Relaxed surfaces of PtB2Be2 (Aea2)

Miller indices refer to the conventional cell with roughly a = 5.7 Å, b = 5.6 Å, c = 5.6 Å. A slab's termination, or an adsorbate's site, needn't be the most stable one. Unless it was free, the lattice is the bulk crystal's, which may come from another functional.

A (011) slab (12 B, 12 Be and 6 Pt atoms), relaxed in r2SCAN with the first 12 atoms held:
30
Lattice="3.9926 0 0 0 5.5897 0 0 0 26.1646" pbc="T T F"
Be 1.942 0.817 11.071
B 3.933 2.164 11.102
Pt 3.935 0 11.947
B 0.788 3.426 11.967
Be 2.814 3.612 11.962
B 1.894 0.631 13.097
Be 3.895 1.978 13.067
Pt 1.895 2.795 13.943
Be 0.775 4.773 13.958
B 2.741 4.959 13.963
Be 1.856 0.817 15.063
B 3.847 2.164 15.093
B 0.672 3.366 7.836
B 1.377 1.916 7.973
Be 2.606 3.754 7.985
Pt 0.107 5.502 8.114
B 2.163 0.707 8.911
Be 3.726 2.062 8.919
B 2.83 5.002 9.924
Be 0.898 4.817 10.039
Pt 1.905 2.809 10.05
Pt 3.845 0.007 15.871
Be 2.607 3.676 15.933
B 0.565 3.458 16.015
Be 3.687 2.021 17.056
B 0.746 0.555 17.887
Pt 1.623 2.712 17.911
Be 3.649 4.346 17.937
Be 2.687 0.647 18.107
B 1.61 4.739 18.166

A (100) slab (12 B, 12 Be and 6 Pt atoms), relaxed in r2SCAN:
30
Lattice="3.9926 0 0 -0.086 3.9916 0 0 0 29.8279" pbc="T T F"
Be 1.974 0.912 7.134
B 1.903 3.109 7.559
Pt 3.968 0.001 7.981
B 1.001 1.988 8.445
Be 3.01 1.961 8.698
Be 1.038 3.99 9.899
B 3.109 0.018 10.119
Pt 1.947 2.002 10.742
B 0.009 0.867 11.348
Be -0.044 2.892 11.519
Be 1.966 0.879 12.705
B 1.932 2.848 12.895
Pt 3.968 0.003 13.516
B 1.082 1.98 14.149
Be 3.049 1.983 14.334
Be 1.01 3.979 15.494
B 3.036 3.976 15.679
Pt 1.929 1.999 16.312
B 3.971 0.853 16.933
Be 3.919 2.875 17.123
Be 1.995 0.896 18.309
B 1.962 2.863 18.48
Pt 3.987 0.006 19.086
B 1.069 2.014 19.709
Be 3.077 1.994 19.929
Be 0.971 3.957 21.13
B 2.954 3.984 21.383
Pt 1.929 1.996 21.846
B 3.943 1.113 22.269
Be 3.927 2.908 22.693

A (011) slab (12 B, 12 Be and 6 Pt atoms), relaxed in r2SCAN with the first 10 atoms held:
30
Lattice="3.9926 0 0 0 5.5897 0 0 0 25.0949" pbc="T T F"
B 2.066 0.631 11.132
Be 0.075 1.978 11.102
Pt 2.067 2.795 11.978
Be 0.947 4.773 11.993
B 2.913 4.959 11.997
Be 2.028 0.817 13.097
B 0.026 2.164 13.128
Pt 0.028 0 13.974
B 0.874 3.426 13.993
Be 2.9 3.612 13.988
B 2.031 0.586 7.293
Be 0.019 0.932 7.434
B 2.914 4.92 7.936
Be 0.966 4.646 7.987
Pt 2.162 2.638 8.066
B 0.211 2.154 9.071
Be 2.053 0.684 9.186
B 0.965 3.42 9.997
Be 2.984 3.58 9.954
Pt 0.072 5.567 10.018
B 1.974 0.691 15.168
Be 3.986 1.953 15.16
Pt 1.972 2.797 15.937
Be 0.874 4.798 15.923
B 2.791 4.986 15.956
Be 1.941 0.925 17.279
B 3.733 1.988 17.463
B 0.188 3.472 17.752
Be 2.066 4.235 17.814
Pt 3.94 5.506 17.866

A (011) slab (12 B, 12 Be and 6 Pt atoms), relaxed in r2SCAN with the first 10 atoms held:
30
Lattice="3.9926 0 0 0 5.5897 0 0 0 25.0949" pbc="T T F"
B 2.066 0.631 11.132
Be 0.075 1.978 11.102
Pt 2.067 2.795 11.978
Be 0.947 4.773 11.993
B 2.913 4.959 11.997
Be 2.028 0.817 13.097
B 0.026 2.164 13.128
Pt 0.028 0 13.974
B 0.874 3.426 13.993
Be 2.9 3.612 13.988
B 2.027 0.6 7.295
Be 0.017 0.943 7.431
B 2.908 4.926 7.935
Be 0.963 4.659 7.976
Pt 2.159 2.655 8.069
B 0.208 2.149 9.076
Be 2.052 0.696 9.185
B 0.963 3.423 9.992
Be 2.985 3.584 9.957
Pt 0.07 5.57 10.02
B 1.946 0.674 15.169
Be 0.027 1.943 15.167
Pt 2.003 2.791 15.938
Be 0.826 4.748 15.902
B 2.744 4.971 15.971
Be 1.843 0.901 17.271
B 3.775 1.905 17.447
B 3.943 3.428 17.794
Be 1.889 4.245 17.846
Pt 3.839 5.456 17.854

A (001) slab (16 B, 16 Be and 8 Pt atoms), relaxed in r2SCAN with the first 16 atoms held:
40
Lattice="5.5852 0 0 0 5.5897 0 0 0 25.6337" pbc="T T F"
B 2.187 0.631 11.415
B 4.98 2.164 11.415
B 0.606 3.426 11.415
B 3.398 4.959 11.415
Pt 0 0 12.006
Pt 2.793 2.795 12.006
Be 3.566 0.817 12.817
Be 0.773 1.978 12.817
Be 4.812 3.612 12.817
Be 2.02 4.773 12.817
B 4.98 0.631 14.269
B 2.187 2.164 14.269
B 3.398 3.426 14.269
B 0.606 4.959 14.269
Pt 2.793 0 14.859
Pt 0 2.795 14.859
Be 1.029 0.988 7.792
Be 3.821 1.807 7.792
B 4.97 0.459 8.531
B 2.177 2.336 8.531
B 3.423 3.47 8.59
B 0.63 4.915 8.59
Pt 2.792 0.01 8.998
Pt 0 2.785 8.998
Be 1.991 3.66 9.942
Be 4.784 4.724 9.942
Be 0.724 0.813 10.016
Be 3.516 1.981 10.016
Be 0.87 0.913 15.672
Be 3.662 1.882 15.672
Be 1.969 3.616 15.69
Be 4.762 4.768 15.69
B 2.222 0.659 17.235
B 5.014 2.136 17.235
B 0.73 3.197 17.439
B 3.523 5.188 17.439
Pt 0.058 0.081 17.586
Pt 2.85 2.714 17.586
Be 4.679 3.772 18.147
Be 1.887 4.613 18.147

A (211) slab (40 B, 40 Be and 20 Pt atoms), relaxed in r2SCAN with the first 34 atoms held:
100
Lattice="7.9851 0 0 0.1721 9.7456 0 0 0 25.6672" pbc="T T F"
B 0.96 5.241 10.929
B 4.952 5.241 10.929
Be 1.033 7.652 10.886
Be 5.026 7.652 10.886
B 2.999 7.755 11.041
B 6.991 7.755 11.041
Be 2.986 5.352 11.079
Be 6.979 5.352 11.079
Pt 2.067 3.26 11.546
Pt 6.06 3.26 11.546
B 2.152 9.188 11.578
B 6.144 9.188 11.578
B 4.019 1.956 11.689
B 8.012 1.956 11.689
Be 3.981 0.24 12.664
Be 7.974 0.24 12.664
Pt 0.114 6.498 12.691
Pt 4.107 6.498 12.691
Be 2.114 7.684 12.857
Be 6.107 7.684 12.857
B 0.874 1.971 13.219
B 4.866 1.971 13.219
Be 0.947 4.383 13.175
Be 4.94 4.383 13.175
B 2.913 4.485 13.33
B 6.905 4.485 13.33
Be 2.9 2.082 13.368
Be 6.893 2.082 13.368
Pt 2.153 9.736 13.835
Pt 6.146 9.736 13.835
B 2.066 5.918 13.867
B 6.058 5.918 13.867
B 4.105 8.432 13.978
B 8.098 8.432 13.978
Be 6.409 8.6 7.946
B 8.059 9.228 8.068
B 6.114 2.272 8.242
Pt 4.138 2.974 8.315
Pt 0.11 3.074 8.317
Be 4.039 6.873 8.283
Be 4.948 0.596 8.415
Be 1.169 0.785 8.469
B 7.074 0.873 8.462
Be 8.017 7.258 8.478
Be 2.131 4.412 8.614
Be 3.168 8.772 8.65
B 1.363 8.564 8.676
B 4.905 8.399 8.78
B 3.098 1.165 8.871
B 2.091 2.532 9.025
Be 6.098 4.118 9.16
B 4.125 5.159 9.23
B 8.076 5.238 9.275
Pt 2.064 6.545 9.3
Pt 6.075 6.519 9.281
Be 6.029 1.237 10.436
Be 4.061 3.549 10.445
Pt 0.2 9.743 10.447
Pt 4.033 0.02 10.5
Be 2.006 1.216 10.53
Be 8.046 3.552 10.452
Be 4.064 6.742 14.921
Be 8.047 6.724 14.936
Pt 4.024 3.204 14.987
Pt 8.017 3.181 15.048
Be 2.021 4.355 15.158
Be 6.034 4.359 15.153
Be 4.881 1.089 15.527
B 0.988 8.424 15.475
B 4.975 8.434 15.484
Be 0.866 1.036 15.593
Be 6.964 8.548 15.624
B 2.828 1.185 15.683
B 6.844 1.154 15.734
Be 2.983 8.548 15.657
Pt 2.056 6.435 16.034
Pt 6.058 6.441 16.043
B 1.957 2.576 16.198
B 6.027 2.594 16.222
B 4.058 5.278 16.208
B 8.046 5.18 16.266
Be 3.918 3.705 17.194
Pt 8.07 9.499 17.282
Pt 4.103 9.619 17.312
Be 7.904 3.522 17.425
Be 5.9 1.1 17.647
B 5.042 5.25 17.646
Be 1.977 1.098 17.692
B 1.092 5.108 17.676
B 2.954 7.636 17.867
B 6.956 7.556 17.928
Be 6.998 5.571 18.034
Be 3.035 5.714 18.03
Be 4.94 7.343 18.02
B 2.002 8.946 17.978
B 6.078 8.94 17.985
Be 0.95 7.253 18.065
B 3.903 1.838 18.227
Pt 2.125 3.28 18.256
Pt 5.74 3.299 18.275

A (211) slab (40 B, 40 Be and 20 Pt atoms), relaxed in r2SCAN with the first 34 atoms held:
100
Lattice="7.9851 0 0 0.1721 9.7456 0 0 0 25.6672" pbc="T T F"
B 0.96 5.241 10.929
B 4.952 5.241 10.929
Be 1.033 7.652 10.886
Be 5.026 7.652 10.886
B 2.999 7.755 11.041
B 6.991 7.755 11.041
Be 2.986 5.352 11.079
Be 6.979 5.352 11.079
Pt 2.067 3.26 11.546
Pt 6.06 3.26 11.546
B 2.152 9.188 11.578
B 6.144 9.188 11.578
B 4.019 1.956 11.689
B 8.012 1.956 11.689
Be 3.981 0.24 12.664
Be 7.974 0.24 12.664
Pt 0.114 6.498 12.691
Pt 4.107 6.498 12.691
Be 2.114 7.684 12.857
Be 6.107 7.684 12.857
B 0.874 1.971 13.219
B 4.866 1.971 13.219
Be 0.947 4.383 13.175
Be 4.94 4.383 13.175
B 2.913 4.485 13.33
B 6.905 4.485 13.33
Be 2.9 2.082 13.368
Be 6.893 2.082 13.368
Pt 2.153 9.736 13.835
Pt 6.146 9.736 13.835
B 2.066 5.918 13.867
B 6.058 5.918 13.867
B 4.105 8.432 13.978
B 8.098 8.432 13.978
Be 6.412 8.598 7.956
B 8.063 9.221 8.078
B 6.115 2.251 8.264
Pt 4.143 3 8.317
Pt 0.113 3.094 8.31
Be 4.026 6.896 8.291
Be 4.938 0.592 8.41
Be 1.186 0.768 8.445
B 7.085 0.873 8.467
Be 8.013 7.264 8.489
Be 2.127 4.423 8.606
Be 3.184 8.857 8.573
B 1.375 8.55 8.66
B 3.086 1.161 8.848
B 4.904 8.41 8.784
B 2.102 2.549 9.079
Be 6.099 4.12 9.191
B 4.107 5.17 9.233
B 0.101 5.237 9.269
Pt 2.062 6.546 9.305
Pt 6.069 6.515 9.279
Pt 0.03 -0.001 10.443
Be 6.027 1.238 10.424
Be 0.066 3.552 10.45
Be 4.054 3.553 10.449
Pt 4.033 0.021 10.501
Be 2.019 1.213 10.528
Be 4.065 6.742 14.921
Be 8.047 6.723 14.938
Pt 4.023 3.203 14.99
Pt 8.017 3.182 15.048
Be 2.021 4.357 15.157
Be 6.035 4.359 15.154
Be 4.881 1.087 15.527
B 0.989 8.424 15.472
B 4.972 8.434 15.485
Be 0.866 1.04 15.59
Be 6.963 8.546 15.623
B 2.829 1.184 15.679
B 6.844 1.156 15.735
Be 2.983 8.548 15.656
Pt 2.056 6.436 16.036
Pt 6.058 6.44 16.042
B 1.96 2.579 16.196
B 6.025 2.592 16.22
B 4.051 5.281 16.214
B 8.043 5.182 16.271
Be 3.91 3.706 17.197
Pt 8.076 9.501 17.278
Pt 4.1 9.616 17.311
Be 7.898 3.526 17.426
B 5.037 5.251 17.648
Be 1.978 1.096 17.676
Be 5.892 1.096 17.65
B 1.088 5.107 17.685
B 2.961 7.636 17.874
B 6.956 7.551 17.943
Be 6.986 5.575 18.041
Be 3.028 5.716 18.037
Be 4.945 7.33 18.039
B 2.007 8.941 17.969
B 6.082 8.93 17.966
Be 0.961 7.246 18.073
B 3.916 1.838 18.229
Pt 2.117 3.273 18.254
Pt 5.735 3.295 18.274

A (101) slab (24 B, 24 Be and 12 Pt atoms), relaxed in r2SCAN with the first 20 atoms held:
60
Lattice="5.5852 0 0 0 7.9883 0 0 0 25.1046" pbc="T T F"
Be 3.566 0.02 11.122
B 4.98 1.964 11.103
Be 2.02 4.014 11.122
B 0.606 5.958 11.103
Be 0.773 0.833 11.951
Pt 2.793 1.984 11.967
B 0.606 2.847 12.005
Be 4.812 4.827 11.951
Pt 2.793 5.978 11.967
B 4.98 6.841 12.005
Be 4.812 1.976 13.118
B 3.398 3.92 13.1
Be 0.773 5.97 13.118
B 2.187 7.914 13.1
Be 2.02 2.788 13.948
Be 3.566 6.782 13.948
B 3.398 0.808 14.001
Pt 0 3.939 13.964
B 2.187 4.803 14.001
Pt 0 7.933 13.964
B 5 5.385 7.13
B 0.828 6.071 7.135
Be 4.939 7.292 7.318
Be 1.836 7.706 7.344
B 0.423 0.929 7.632
Be 0.795 4.377 7.913
Pt 2.861 5.841 8.01
B 4.473 1.014 8.106
Pt 2.419 1.872 8.182
Be 4.156 3.899 8.153
B 3.444 7.873 8.924
Be 0.247 2.139 9.009
Be 5.124 5.919 9.041
B 2.174 3.926 9.127
Be 2.075 6.802 9.922
Pt 0.002 0.009 10.024
B 2.104 0.811 10.048
Be 3.546 2.808 9.968
B 3.424 4.843 9.997
Pt 5.57 3.997 10.113
B 0.638 1.865 15.126
Be 3.613 3.968 15.131
B 4.945 5.859 15.126
Be 1.972 7.963 15.134
Be 4.781 0.716 15.911
Pt 2.802 1.912 15.937
Be 0.802 4.712 15.91
Pt 2.781 5.906 15.937
B 4.986 2.679 16.008
B 0.597 6.675 16.008
Be 0.93 1.811 17.273
Be 4.653 5.806 17.275
B 2.042 0.055 17.615
B 2.034 3.585 17.569
B 3.541 4.052 17.611
B 3.549 7.58 17.57
Be 4.256 1.753 17.798
Be 1.329 5.747 17.799
Pt 5.565 3.777 17.854
Pt 0.019 7.771 17.856

A (001) slab (64 B, 64 Be and 32 Pt atoms), relaxed in r2SCAN with the first 64 atoms held:
160
Lattice="5.5852 0 0 0 22.3587 0 0 0 25.6337" pbc="T T F"
B 2.187 0.631 11.415
B 4.98 2.164 11.415
B 0.606 3.426 11.415
B 3.398 4.959 11.415
B 2.187 6.221 11.415
B 4.98 7.754 11.415
B 0.606 9.015 11.415
B 3.398 10.548 11.415
B 2.187 11.81 11.415
B 4.98 13.343 11.415
B 0.606 14.605 11.415
B 3.398 16.138 11.415
B 2.187 17.4 11.415
B 4.98 18.933 11.415
B 0.606 20.195 11.415
B 3.398 21.728 11.415
Pt 0 0 12.006
Pt 2.793 2.795 12.006
Pt 0 5.59 12.006
Pt 2.793 8.385 12.006
Pt 0 11.179 12.006
Pt 2.793 13.974 12.006
Pt 0 16.769 12.006
Pt 2.793 19.564 12.006
Be 3.566 0.817 12.817
Be 0.773 1.978 12.817
Be 4.812 3.612 12.817
Be 2.02 4.773 12.817
Be 3.566 6.407 12.817
Be 0.773 7.568 12.817
Be 4.812 9.201 12.817
Be 2.02 10.363 12.817
Be 3.566 11.996 12.817
Be 0.773 13.157 12.817
Be 4.812 14.791 12.817
Be 2.02 15.952 12.817
Be 3.566 17.586 12.817
Be 0.773 18.747 12.817
Be 4.812 20.381 12.817
Be 2.02 21.542 12.817
B 4.98 0.631 14.269
B 2.187 2.164 14.269
B 3.398 3.426 14.269
B 0.606 4.959 14.269
B 4.98 6.221 14.269
B 2.187 7.754 14.269
B 3.398 9.015 14.269
B 0.606 10.548 14.269
B 4.98 11.81 14.269
B 2.187 13.343 14.269
B 3.398 14.605 14.269
B 0.606 16.138 14.269
B 4.98 17.4 14.269
B 2.187 18.933 14.269
B 3.398 20.195 14.269
B 0.606 21.728 14.269
Pt 2.793 0 14.859
Pt 0 2.795 14.859
Pt 2.793 5.59 14.859
Pt 0 8.385 14.859
Pt 2.793 11.179 14.859
Pt 0 13.974 14.859
Pt 2.793 16.769 14.859
Pt 0 19.564 14.859
Be 1.034 0.987 7.791
Be 3.827 1.805 7.791
Be 1.033 6.579 7.795
Be 3.825 7.395 7.795
Be 1.034 12.169 7.791
Be 3.827 12.987 7.791
Be 1.031 17.758 7.793
Be 3.824 18.575 7.793
B 4.975 0.459 8.529
B 2.182 2.335 8.528
B 4.974 6.049 8.532
B 2.182 7.926 8.532
B 4.974 11.639 8.528
B 2.182 13.515 8.529
B 4.973 17.229 8.533
B 2.18 19.104 8.533
B 3.432 3.469 8.599
B 0.64 4.915 8.598
B 3.432 9.059 8.598
B 0.64 10.506 8.599
B 3.433 14.651 8.598
B 0.638 16.095 8.598
B 3.431 20.238 8.598
B 0.64 21.682 8.598
Pt 2.799 0.007 8.999
Pt 0.006 2.786 8.999
Pt 2.796 5.599 9.004
Pt 0.004 8.376 9.004
Pt 2.799 11.188 8.999
Pt 0.006 13.967 8.999
Pt 2.795 16.779 9
Pt 0.002 19.554 9
Be 1.995 3.659 9.942
Be 4.785 4.721 9.943
Be 1.992 9.253 9.943
Be 4.788 10.315 9.942
Be 1.996 14.839 9.945
Be 4.783 15.902 9.943
Be 1.991 20.431 9.943
Be 4.789 21.494 9.945
Be 0.732 0.812 10.018
Be 3.524 1.979 10.018
Be 0.728 6.403 10.02
Be 3.521 7.571 10.02
Be 0.731 11.995 10.018
Be 3.524 13.162 10.018
Be 0.728 17.583 10.019
Be 3.52 18.75 10.019
Be 0.94 0.931 15.619
Be 1.923 3.672 15.612
Be 4.731 4.724 15.638
Be 1.938 9.25 15.638
Be 4.716 10.302 15.612
Be 3.733 13.043 15.619
Be 0.911 17.675 15.623
Be 3.704 18.658 15.623
Be 3.573 1.914 15.703
Be 0.864 6.456 15.706
Be 3.656 7.519 15.706
Be 0.78 12.06 15.703
Be 1.996 14.745 15.657
Be 4.773 15.967 15.733
Be 1.981 20.366 15.733
Be 4.789 21.588 15.657
B 2.324 0.428 17.19
B 5.117 13.546 17.19
B 4.524 2.216 17.412
B 1.732 11.758 17.412
B 0.804 14.614 17.419
B 3.596 21.719 17.419
Pt 2.106 2.493 17.511
Pt 4.899 11.482 17.511
Pt 0.085 0.358 17.587
B 0.054 3.455 17.571
B 2.847 10.519 17.571
Pt 2.878 13.616 17.587
Be 2.475 15.822 17.56
Be 5.267 20.511 17.56
Pt 5.215 5.605 17.733
B 3.115 6.121 17.666
B 0.322 7.853 17.666
Pt 2.423 8.369 17.733
Pt 0.359 16.783 17.73
B 3.878 17.32 17.736
B 1.086 19.013 17.736
Pt 3.152 19.549 17.73
Be 3.771 3.929 17.845
Be 0.978 10.045 17.845
B 2.262 17.651 17.832
B 5.055 18.681 17.832
Be 1.669 4.649 17.898
B 1.51 6.479 17.856
B 4.302 7.495 17.856
Be 4.462 9.326 17.898
Be 4.573 15.123 18.102
Be 1.781 21.21 18.102
